Relaxed structures: Pnma GeS(001) on P-4m2 InGaSb2(100) [zincblende (110)]

3 cells of GeS(001) on 4 of InGaSb2(100), with [1-10] along [021]; the film is strained by +1.5% and −1.6% in the plane and −0.5% along its normal. The learned potential PET-MAD placed the film on the substrate, for up to three pairs of terminations. DFT then relaxed up to 6 Å on each side of the interface, with the rest of the substrate held and the rest of the film rigid, and the same atoms of each slab alone.

The interface (20 Ga, 60 Ge, 20 In, 60 S and 40 Sb atoms), relaxed in r2SCAN+rVV10:
200
Lattice="8.8893 6.3882 0 -8.8893 6.3882 0 0 0 57.6" pbc="T T F"
Sb -0.003 1.559 6.517
Sb -4.447 7.947 6.517
Sb -0.003 7.947 6.517
Sb 4.442 7.947 6.517
Ga -2.225 2.757 7.377
Ga 2.219 2.757 7.377
Ga -2.225 9.146 7.377
Ga 2.219 9.146 7.377
In 0.003 0.08 8.95
In -4.442 6.468 8.95
In 0.003 6.468 8.95
In 4.447 6.468 8.95
Sb -2.223 4.736 9.11
Sb 2.222 4.736 9.11
Sb -2.223 11.124 9.11
Sb 2.222 11.124 9.11
Sb 0 1.708 11.277
Ga -2.222 3.194 11.277
Ga 2.222 3.194 11.277
Sb -4.445 8.096 11.277
Sb 0 8.096 11.277
Sb 4.445 8.096 11.277
Ga -2.222 9.582 11.277
Ga 2.222 9.582 11.277
In 0 0 13.5
Sb -2.222 4.681 13.5
Sb 2.222 4.681 13.5
In -4.445 6.388 13.5
In 0 6.388 13.5
In 4.445 6.388 13.5
Sb -2.222 11.069 13.5
Sb 2.222 11.069 13.5
Sb 0 1.708 15.722
Ga -2.222 3.194 15.722
Ga 2.222 3.194 15.722
Sb -4.445 8.096 15.722
Sb 0 8.096 15.722
Sb 4.445 8.096 15.722
Ga -2.222 9.582 15.722
Ga 2.222 9.582 15.722
In 0 0 17.944
Sb -2.222 4.681 17.944
Sb 2.222 4.681 17.944
In -4.445 6.388 17.944
In 0 6.388 17.944
In 4.445 6.388 17.944
Sb -2.222 11.069 17.944
Sb 2.222 11.069 17.944
Sb 0 1.708 20.167
Ga -2.222 3.194 20.167
Ga 2.222 3.194 20.167
Sb -4.445 8.096 20.167
Sb 0 8.096 20.167
Sb 4.445 8.096 20.167
Ga -2.222 9.582 20.167
Ga 2.222 9.582 20.167
Sb -2.226 4.713 22.319
Sb 2.197 4.743 22.312
In -4.457 6.427 22.429
In 4.467 6.391 22.404
Sb -2.221 11.04 22.427
Sb 2.234 11.052 22.393
In 0.004 12.749 22.383
In -0.029 6.452 22.471
Ga -2.19 3.146 24.44
Ga 2.189 3.292 24.505
Sb 0.036 1.702 24.618
Sb 4.424 8.137 24.63
Sb -4.466 8.206 24.627
Ga 2.153 9.613 24.643
Sb -0.053 8.109 24.773
Ga -2.212 9.704 24.771
Sb -2.196 4.761 26.497
In 4.589 6.082 26.512
In -4.642 6.158 26.495
In 0.052 12.391 26.485
Sb 2.179 4.658 26.752
In 0.028 6.379 27.049
Sb 2.22 10.727 27.029
Sb -2.17 10.868 27.216
Ge -2.617 2.953 28.414
Ge 1.731 2.401 28.481
Ge -4.41 6.487 29.115
S -0.512 2.629 29.53
S 0.166 6.662 29.596
S 2.892 3.935 29.944
S -3.411 4.583 30.02
S -3.162 8.223 30.005
S -6.351 6.768 30.267
Ge 7.133 6.975 30.37
Ge 1.173 11.165 30.548
Ge 3.984 9.002 30.563
Ge 1.056 4.956 31.15
Ge -1.594 6.921 31.295
Ge -4.858 9.012 31.67
S 5.782 8.19 31.984
S -0.204 12.541 32.036
S 5.44 4.536 32.111
S 2.503 6.688 32.099
S -0.47 8.876 32.13
S 2.75 10.301 32.2
Ge 1.186 1.656 32.712
Ge -1.756 3.765 32.711
Ge -4.751 5.855 32.708
Ge 4.145 5.859 33.687
Ge 1.177 7.976 33.701
Ge -1.804 10.124 33.72
S -0.488 2.42 34.302
S -3.432 4.522 34.295
S -0.183 6.062 34.346
S -6.415 6.702 34.263
S -3.137 8.193 34.349
S 2.78 3.953 34.35
Ge 7.049 6.882 34.904
Ge 4.086 9.011 34.904
Ge 1.123 11.141 34.904
Ge 1.126 4.757 35.931
Ge -1.837 6.886 35.931
Ge -4.8 9.015 35.931
S 5.44 4.565 36.543
S 2.477 6.694 36.543
S 5.746 8.203 36.483
S -0.486 8.824 36.543
S 2.783 10.332 36.483
S -0.18 12.461 36.483
Ge 1.186 1.61 37.081
Ge -1.777 3.739 37.081
Ge -4.741 5.869 37.081
Ge 4.131 5.872 38.118
Ge 1.168 8.001 38.118
Ge -1.795 10.13 38.118
S -0.478 2.418 38.663
S 2.781 3.935 38.732
S -3.441 4.548 38.663
S -0.182 6.064 38.732
S -6.404 6.677 38.663
S -3.145 8.194 38.732
Ge 7.049 6.882 39.291
Ge 4.086 9.011 39.291
Ge 1.123 11.141 39.291
Ge 1.126 4.757 40.318
Ge -1.837 6.886 40.318
Ge -4.8 9.015 40.318
S 5.44 4.565 40.93
S 2.477 6.694 40.93
S 5.746 8.203 40.869
S -0.486 8.824 40.93
S 2.783 10.332 40.869
S -0.18 12.461 40.869
Ge 1.186 1.61 41.468
Ge -1.777 3.739 41.468
Ge -4.741 5.869 41.468
Ge 4.131 5.872 42.505
Ge 1.168 8.001 42.505
Ge -1.795 10.13 42.505
S -0.478 2.418 43.049
S -3.441 4.548 43.049
S -6.404 6.677 43.049
S 2.781 3.935 43.118
S -0.182 6.064 43.118
S -3.145 8.194 43.118
Ge 7.049 6.882 43.678
Ge 4.086 9.011 43.678
Ge 1.123 11.141 43.678
Ge 1.126 4.757 44.705
Ge -1.837 6.886 44.705
Ge -4.8 9.015 44.705
S 5.746 8.203 45.256
S 2.783 10.332 45.256
S -0.18 12.461 45.256
S 5.436 4.544 45.379
S 2.472 6.673 45.379
S -0.491 8.803 45.379
Ge 1.176 1.596 45.947
Ge -1.787 3.725 45.947
Ge -4.75 5.855 45.947
Ge 4.158 5.898 46.952
Ge 1.195 8.028 46.952
Ge -1.768 10.157 46.952
S -0.487 2.408 47.529
S -3.45 4.538 47.529
S -6.413 6.667 47.529
S 2.785 3.972 47.675
S -0.178 6.101 47.675
S -3.141 8.231 47.675
Ge 7.048 6.873 48.135
Ge 4.085 9.003 48.135
Ge 1.122 11.132 48.135
Ge 1.123 4.792 49.24
Ge -1.84 6.921 49.24
Ge -4.803 9.051 49.24
S 5.77 8.207 49.715
S 2.807 10.336 49.715
S -0.156 12.465 49.715
S 5.493 4.646 49.752
S 2.53 6.776 49.752
S -0.433 8.905 49.752
Ge 4.592 6.531 51.007
Ge 1.629 8.66 51.007
Ge -1.334 10.79 51.007

The strained slab of Pnma GeS(001) alone (60 Ge and 60 S atoms), relaxed in r2SCAN+rVV10:
120
Lattice="8.8893 6.3882 0 -8.8893 6.3882 0 0 0 35.84" pbc="T T F"
Ge 1.615 2.258 6.794
Ge -1.348 4.388 6.794
Ge -4.311 6.517 6.794
S 2.805 3.945 8.031
S -0.157 6.075 8.031
S -3.12 8.204 8.032
S -0.423 2.541 8.078
S -3.385 4.67 8.078
S -6.349 6.8 8.077
Ge 7.056 6.937 8.533
Ge 4.093 9.067 8.533
Ge 1.129 11.196 8.533
Ge 1.119 4.738 9.624
Ge -1.843 6.867 9.623
Ge -4.807 8.997 9.623
S 5.736 8.224 10.103
S 2.772 10.353 10.103
S -0.191 12.483 10.103
S 5.441 4.537 10.192
S 2.477 6.667 10.192
S -0.487 8.797 10.192
Ge 1.201 1.648 10.791
Ge -1.762 3.778 10.791
Ge -4.725 5.907 10.79
Ge 4.138 5.852 11.775
Ge 1.174 7.982 11.775
Ge -1.788 10.112 11.776
S -0.489 2.423 12.357
S -3.453 4.552 12.357
S -6.415 6.681 12.357
S 2.781 3.944 12.467
S -0.182 6.073 12.467
S -3.145 8.203 12.467
Ge 7.049 6.89 13.022
Ge 4.086 9.02 13.022
Ge 1.123 11.149 13.022
Ge 1.126 4.765 14.049
Ge -1.837 6.894 14.049
Ge -4.8 9.024 14.049
S 5.745 8.211 14.6
S 2.782 10.34 14.6
S -0.181 12.47 14.6
S 5.439 4.573 14.661
S 2.476 6.703 14.661
S -0.487 8.832 14.661
Ge 1.185 1.618 15.199
Ge -1.778 3.748 15.199
Ge -4.741 5.877 15.199
Ge 4.13 5.88 16.236
Ge 1.167 8.009 16.236
Ge -1.796 10.139 16.236
S -0.479 2.427 16.78
S 2.78 3.943 16.849
S -3.442 4.556 16.78
S -0.183 6.073 16.849
S -6.405 6.686 16.78
S -3.146 8.202 16.849
Ge 7.049 6.89 17.409
Ge 4.086 9.02 17.409
Ge 1.123 11.149 17.409
Ge 1.126 4.765 18.436
Ge -1.837 6.894 18.436
Ge -4.8 9.024 18.436
S 5.439 4.573 19.047
S 2.476 6.703 19.047
S 5.745 8.211 18.987
S -0.487 8.832 19.047
S 2.782 10.34 18.987
S -0.181 12.47 18.987
Ge 1.185 1.618 19.585
Ge -1.778 3.748 19.585
Ge -4.741 5.877 19.585
Ge 4.13 5.88 20.623
Ge 1.167 8.009 20.623
Ge -1.796 10.139 20.623
S -0.479 2.427 21.167
S 2.78 3.943 21.236
S -3.442 4.556 21.167
S -0.183 6.073 21.236
S -6.405 6.686 21.167
S -3.146 8.202 21.236
Ge 7.049 6.89 21.795
Ge 4.086 9.02 21.795
Ge 1.123 11.149 21.795
Ge 1.126 4.765 22.822
Ge -1.837 6.894 22.822
Ge -4.8 9.024 22.822
S 5.745 8.211 23.374
S 2.782 10.34 23.374
S -0.181 12.47 23.374
S 5.435 4.552 23.496
S 2.472 6.682 23.496
S -0.491 8.811 23.496
Ge 1.175 1.604 24.065
Ge -1.788 3.734 24.065
Ge -4.751 5.863 24.065
Ge 4.158 5.907 25.07
Ge 1.194 8.036 25.07
Ge -1.769 10.166 25.07
S -0.487 2.417 25.647
S -3.45 4.546 25.647
S -6.413 6.675 25.647
S 2.785 3.98 25.793
S -0.178 6.11 25.793
S -3.142 8.239 25.793
Ge 7.048 6.882 26.253
Ge 4.085 9.011 26.253
Ge 1.122 11.141 26.253
Ge 1.123 4.8 27.358
Ge -1.84 6.93 27.358
Ge -4.803 9.059 27.358
S 5.769 8.215 27.832
S 2.806 10.344 27.832
S -0.157 12.474 27.832
S 5.493 4.655 27.869
S 2.53 6.784 27.869
S -0.433 8.913 27.869
Ge 4.592 6.539 29.125
Ge 1.629 8.669 29.125
Ge -1.335 10.798 29.125

The interface (20 Ga, 60 Ge, 20 In, 60 S and 40 Sb atoms), relaxed in r2SCAN+rVV10:
200
Lattice="8.8893 6.3882 0 -8.8893 6.3882 0 0 0 60.48" pbc="T T F"
Sb -2.229 4.46 7.875
Sb 2.215 4.46 7.875
Sb -2.229 10.848 7.875
Sb 2.215 10.848 7.875
In -4.452 5.939 8.626
In -0.007 5.939 8.626
In 4.438 5.939 8.626
In -0.007 12.327 8.626
Sb 0.003 1.752 10.317
Ga -2.217 3.246 10.258
Ga 2.228 3.246 10.258
Sb -4.441 8.14 10.317
Sb 0.003 8.14 10.317
Sb 4.448 8.14 10.317
Ga -2.217 9.634 10.258
Ga 2.228 9.634 10.258
In 0 0 12.535
Sb -2.222 4.681 12.535
Sb 2.222 4.681 12.535
In -4.445 6.388 12.535
In 0 6.388 12.535
In 4.445 6.388 12.535
Sb -2.222 11.069 12.535
Sb 2.222 11.069 12.535
Sb 0 1.708 14.757
Ga -2.222 3.194 14.757
Ga 2.222 3.194 14.757
Sb -4.445 8.096 14.757
Sb 0 8.096 14.757
Sb 4.445 8.096 14.757
Ga -2.222 9.582 14.757
Ga 2.222 9.582 14.757
In 0 0 16.98
Sb -2.222 4.681 16.98
Sb 2.222 4.681 16.98
In -4.445 6.388 16.98
In 0 6.388 16.98
In 4.445 6.388 16.98
Sb -2.222 11.069 16.98
Sb 2.222 11.069 16.98
Sb 0 1.708 19.202
Ga -2.222 3.194 19.202
Ga 2.222 3.194 19.202
Sb -4.445 8.096 19.202
Sb 0 8.096 19.202
Sb 4.445 8.096 19.202
Ga -2.222 9.582 19.202
Ga 2.222 9.582 19.202
In 0 0 21.424
Sb -2.222 4.681 21.424
Sb 2.222 4.681 21.424
In -4.445 6.388 21.424
In 0 6.388 21.424
In 4.445 6.388 21.424
Sb -2.222 11.069 21.424
Sb 2.222 11.069 21.424
Ga -2.106 3.151 23.583
Ga 2.331 3.187 23.595
Sb -4.33 8.114 23.64
Ga 2.306 9.572 23.627
Sb 0.125 1.681 23.686
Sb 0.078 8.098 23.663
Sb 4.546 8.074 23.702
Ga -2.108 9.634 23.681
Sb -2.012 4.73 25.723
Sb 2.399 4.816 25.71
In -4.306 6.297 25.781
Sb 2.316 11.076 25.848
Sb -2.016 11.143 25.926
In 0.17 6.516 25.99
In 0.162 0.137 26.062
In 4.654 6.489 26.063
Ga 2.485 2.882 27.456
Ga -2.05 2.859 27.557
Ga 2.477 9.123 27.633
Ga -1.784 9.416 27.94
Sb -4.069 8.042 27.953
Sb 0.237 1.792 28.41
Sb 0.33 7.842 28.467
Sb 4.705 7.983 28.507
Ge -5.35 7.644 30.357
Ge -2.23 10.005 30.42
Ge 0.737 12.126 30.399
S 4.54 3.279 31.318
S 7.473 5.488 31.466
S -4.014 6.041 31.516
S -1.134 8.281 31.565
S 1.92 10.262 31.587
S -7.46 7.322 32.049
Ge 0.156 2.935 32.088
Ge 3.085 5.299 32.057
Ge 5.928 7.601 32.249
Ge -5.698 5.233 33.121
Ge -2.833 7.438 33.135
Ge 0.234 9.587 33.171
S 1.824 3.94 33.592
S -4.337 3.3 33.734
S -1.436 5.528 33.696
S 4.723 6.058 33.654
S 1.52 7.601 33.714
S -1.226 1.836 33.793
Ge -8.665 6.268 34.265
Ge -5.674 8.401 34.296
Ge -2.711 10.537 34.353
Ge -2.682 4.197 35.315
Ge 0.214 6.3 35.295
Ge 3.183 8.399 35.322
S 1.532 1.217 35.838
S 4.478 3.343 35.885
S 7.39 5.463 35.941
S -4.099 6.079 35.962
S -1.14 8.219 35.954
S 1.834 10.329 35.958
Ge 0.158 3.135 36.515
Ge 3.121 5.264 36.515
Ge 6.084 7.394 36.515
Ge -5.765 5.26 37.542
Ge -2.802 7.389 37.542
Ge 0.161 9.519 37.542
S -1.145 1.814 38.093
S 1.818 3.943 38.093
S 4.781 6.073 38.093
S -4.415 3.322 38.154
S -1.451 5.452 38.154
S 1.512 7.581 38.154
Ge -8.669 6.277 38.692
Ge -5.706 8.407 38.692
Ge -2.743 10.536 38.692
Ge -2.76 4.145 39.729
Ge 0.203 6.275 39.729
Ge 3.166 8.404 39.729
S 1.52 1.21 40.273
S 4.483 3.34 40.273
S 7.446 5.469 40.273
S -4.111 6.082 40.342
S -1.147 8.211 40.342
S 1.816 10.341 40.342
Ge 0.158 3.135 40.901
Ge 3.121 5.264 40.901
Ge 6.084 7.394 40.901
Ge -5.765 5.26 41.928
Ge -2.802 7.389 41.928
Ge 0.161 9.519 41.928
S -1.145 1.814 42.48
S -4.415 3.322 42.54
S 1.818 3.943 42.48
S -1.451 5.452 42.54
S 4.781 6.073 42.48
S 1.512 7.581 42.54
Ge -8.669 6.277 43.078
Ge -5.706 8.407 43.078
Ge -2.743 10.536 43.078
Ge -2.76 4.145 44.116
Ge 0.203 6.275 44.116
Ge 3.166 8.404 44.116
S 1.52 1.21 44.66
S 4.483 3.34 44.66
S 7.446 5.469 44.66
S -4.111 6.082 44.729
S -1.147 8.211 44.729
S 1.816 10.341 44.729
Ge 0.158 3.135 45.288
Ge 3.121 5.264 45.288
Ge 6.084 7.394 45.288
Ge -5.765 5.26 46.315
Ge -2.802 7.389 46.315
Ge 0.161 9.519 46.315
S -1.145 1.814 46.867
S 1.818 3.943 46.867
S 4.781 6.073 46.867
S -4.419 3.343 46.989
S -1.456 5.473 46.989
S 1.507 7.602 46.989
Ge -8.678 6.292 47.558
Ge -5.715 8.421 47.558
Ge -2.752 10.55 47.558
Ge -2.733 4.118 48.563
Ge 0.23 6.248 48.563
Ge 3.193 8.377 48.563
S 1.511 1.22 49.14
S 4.474 3.35 49.14
S 7.437 5.479 49.14
S -4.106 6.045 49.286
S -1.143 8.174 49.286
S 1.82 10.303 49.286
Ge 0.157 3.143 49.746
Ge 3.12 5.273 49.746
Ge 6.083 7.402 49.746
Ge -5.768 5.225 50.85
Ge -2.805 7.354 50.85
Ge 0.158 9.484 50.85
S -1.121 1.81 51.325
S 1.842 3.939 51.325
S 4.805 6.069 51.325
S -4.361 3.241 51.362
S -1.398 5.37 51.362
S 1.565 7.5 51.362
Ge -2.299 3.486 52.617
Ge 0.664 5.615 52.617
Ge 3.627 7.745 52.617
